Relaxed structures from a DFT study of gaseous Zr(MeCp)2Me(OMe); name: methoxo(methyl)bis(methylcyclopentadienyl)zirconium

They can include metastable forms and fragments. An ion may have rearranged or come apart. Learned potentials proposed many of the starting structures.

The neutral form of Zr(MeCp)2Me(OMe) (14 C, 20 H, 1 O and 1 Zr atoms, singlet), relaxed in ωB97X-D3(BJ):
36
pbc="F F F"
Zr 0.249 -0.276 -0.124
C -1.198 -1.233 -1.927
C -1.797 -1.68 -0.719
C -3.146 -1.286 -0.194
C -0.876 -2.548 -0.092
C 0.269 -2.682 -0.93
C 0.062 -1.883 -2.071
H -1.658 -0.552 -2.645
H -3.153 -1.288 0.906
H -3.919 -1.989 -0.545
H -3.426 -0.277 -0.533
H -1.016 -3.021 0.88
H 1.149 -3.286 -0.716
H 0.75 -1.766 -2.908
C 0.527 2.109 -0.877
C 1.501 1.916 0.137
C 1.544 2.586 1.481
C 2.438 0.971 -0.356
C 2.044 0.581 -1.659
C 0.855 1.286 -1.982
H -0.344 2.761 -0.8
H 2.34 3.348 1.513
H 1.744 1.859 2.283
H 0.592 3.084 1.706
H 3.311 0.605 0.183
H 2.566 -0.131 -2.298
H 0.298 1.214 -2.916
C 1.627 -1.249 1.395
H 2.004 -0.497 2.11
H 1.065 -2 1.976
H 2.506 -1.757 0.96
C -1.802 1.443 1.769
O -1.036 0.482 1.124
H -1.469 1.573 2.815
H -2.87 1.156 1.787
H -1.729 2.428 1.266

The cation of Zr(MeCp)2Me(OMe) (14 C, 20 H, 1 O and 1 Zr atoms, charge +1, doublet), relaxed in ωB97X-D3(BJ):
36
pbc="F F F"
Zr 0.417 -0.279 0.096
C -0.758 -1.346 -1.768
C -1.52 -1.701 -0.615
C -2.927 -1.278 -0.312
C -0.691 -2.505 0.195
C 0.557 -2.706 -0.482
C 0.499 -2.017 -1.706
H -1.122 -0.743 -2.602
H -3.098 -1.222 0.771
H -3.635 -2.009 -0.734
H -3.156 -0.298 -0.754
H -0.977 -2.929 1.159
H 1.389 -3.318 -0.13
H 1.283 -1.981 -2.462
C 1.373 1.03 -1.751
C 0.777 1.974 -0.867
C -0.395 2.862 -1.179
C 1.521 1.94 0.343
C 2.564 0.989 0.203
C 2.476 0.423 -1.093
H 1.053 0.837 -2.775
H -0.043 3.793 -1.652
H -0.947 3.137 -0.271
H -1.091 2.379 -1.88
H 1.316 2.543 1.228
H 3.324 0.758 0.951
H 3.151 -0.32 -1.517
C 1.604 -1.187 2.321
H 1.777 -0.239 2.839
H 0.736 -1.784 2.611
H 2.447 -1.678 1.823
C -1.604 1.413 2.029
O -0.889 0.464 1.28
H -1.029 2.349 2.137
H -1.817 1.013 3.034
H -2.563 1.638 1.535

The anion of Zr(MeCp)2Me(OMe) (14 C, 20 H, 1 O and 1 Zr atoms, charge -1, doublet), relaxed in ωB97X-D3(BJ):
36
pbc="F F F"
Zr 0.273 -0.201 -0.325
C -1.503 -1.014 -1.95
C -1.951 -1.511 -0.699
C -3.21 -1.099 0.008
C -0.976 -2.413 -0.218
C 0.082 -2.511 -1.177
C -0.256 -1.646 -2.255
H -2.034 -0.292 -2.573
H -3.285 -1.59 0.991
H -4.103 -1.373 -0.58
H -3.207 -0.012 0.178
H -1.017 -2.925 0.743
H 0.954 -3.16 -1.107
H 0.316 -1.52 -3.173
C 0.964 1.894 -1.48
C 1.565 2.002 -0.192
C 1.2 3 0.869
C 2.532 0.98 -0.082
C 2.556 0.227 -1.288
C 1.584 0.8 -2.158
H 0.188 2.55 -1.877
H 1.593 4.005 0.63
H 1.611 2.697 1.845
H 0.106 3.056 0.971
H 3.123 0.771 0.81
H 3.201 -0.626 -1.501
H 1.375 0.49 -3.181
C 1.155 -1.056 1.685
H 1.448 -0.242 2.377
H 0.42 -1.675 2.235
H 2.055 -1.686 1.529
C -1.353 0.811 2.21
O -1.066 0.9 0.861
H -0.522 1.174 2.856
H -1.567 -0.228 2.545
H -2.249 1.421 2.472
